Relaxed structures: Cs6OTe2

In Cs6OTe2, a fraction x of the Cs atoms was replaced by Rb. Every composition used one cell of 9 atoms with 6 of these sites, and the atoms and the lattice relaxed.

Cs6OTe2 (P-3m1), relaxed in r2SCAN+D3(BJ)-ATM:
{"group": "P-3m1", "cell": {"a": 8.167, "c": 6.547}, "sites": [["Cs", "6i", 0.1708, 0.3417, 0.7686], ["O", "1a", 0, 0, 0], ["Te", "2d", "1/3", "2/3", 0.2491]]}

Cs4Rb2OTe2 (C2/m), relaxed in PBEsol:
{"group": "C2/m", "cell": {"a": 13.861, "b": 7.977, "c": 6.385, "beta": 92.12}, "sites": [["Cs", "8j", 0.083, 0.2562, 0.7704], ["O", "2a", 0, 0, 0], ["Rb", "4i", 0.1752, 0, 0.2253], ["Te", "4i", 0.1731, 0.5, 0.2522]]}

Cs4Rb2OTe2 (C2/m), relaxed in r2SCAN+D3(BJ)-ATM:
{"group": "C2/m", "cell": {"a": 13.997, "b": 8.046, "c": 6.43, "beta": 92.23}, "sites": [["Cs", "8j", 0.0827, 0.2555, 0.7677], ["O", "2a", 0, 0, 0], ["Rb", "4i", 0.1751, 0, 0.2243], ["Te", "4i", 0.1734, 0.5, 0.2538]]}

Cs2Rb4OTe2 (C2/m), relaxed in PBEsol (doubtful: two programs disagree under PBEsol):
{"group": "C2/m", "cell": {"a": 13.634, "b": 7.912, "c": 6.28, "beta": 92.09}, "sites": [["Cs", "4i", 0.167, 0, 0.7689], ["O", "2a", 0, 0, 0], ["Rb", "8j", 0.0883, 0.2591, 0.2248], ["Te", "4i", 0.1605, 0.5, 0.7438]]}

Cs2Rb4OTe2 (C2/m), relaxed in r2SCAN+D3(BJ)-ATM:
{"group": "C2/m", "cell": {"a": 13.711, "b": 7.974, "c": 6.304, "beta": 92.43}, "sites": [["Cs", "4i", 0.1656, 0, 0.7633], ["O", "2a", 0, 0, 0], ["Rb", "8j", 0.0891, 0.2589, 0.2246], ["Te", "4i", 0.1601, 0.5, 0.7428]]}

CsRb5OTe2 (Cm), relaxed in PBEsol:
{"group": "Cm", "cell": {"a": 13.561, "b": 7.853, "c": 6.228, "beta": 91.09}, "sites": [["Cs", "2a", 0.3317, 0.5, 0.231], ["O", "2a", 0.0013, 0, 0.9944], ["Rb", "2a", 0.1703, 0, 0.7757], ["Rb", "4b", 0.0875, 0.2574, 0.2239], ["Rb", "4b", 0.4134, 0.2412, 0.7741], ["Te", "2a", 0.1609, 0.5, 0.7429], ["Te", "2a", 0.3338, 0, 0.26]]}

CsRb5OTe2 (Cm), relaxed in r2SCAN+D3(BJ)-ATM:
{"group": "Cm", "cell": {"a": 13.627, "b": 7.902, "c": 6.249, "beta": 91.26}, "sites": [["Cs", "2a", 0.333, 0.5, 0.2357], ["O", "2a", 0.0018, 0, 0.9917], ["Rb", "2a", 0.1704, 0, 0.7734], ["Rb", "4b", 0.0876, 0.2572, 0.2243], ["Rb", "4b", 0.4127, 0.2412, 0.7734], ["Te", "2a", 0.1605, 0.5, 0.7423], ["Te", "2a", 0.3337, 0, 0.2612]]}

Rb6OTe2 (P-3m1), relaxed in PBEsol:
{"group": "P-3m1", "cell": {"a": 7.783, "c": 6.18}, "sites": [["O", "1a", 0, 0, 0], ["Rb", "6i", 0.1716, 0.3432, 0.775], ["Te", "2d", "1/3", "2/3", 0.2608]]}

Rb6OTe2 (P-3m1), relaxed in r2SCAN+D3(BJ)-ATM:
{"group": "P-3m1", "cell": {"a": 7.815, "c": 6.197}, "sites": [["O", "1a", 0, 0, 0], ["Rb", "6i", 0.1717, 0.3433, 0.7736], ["Te", "2d", "1/3", "2/3", 0.2619]]}
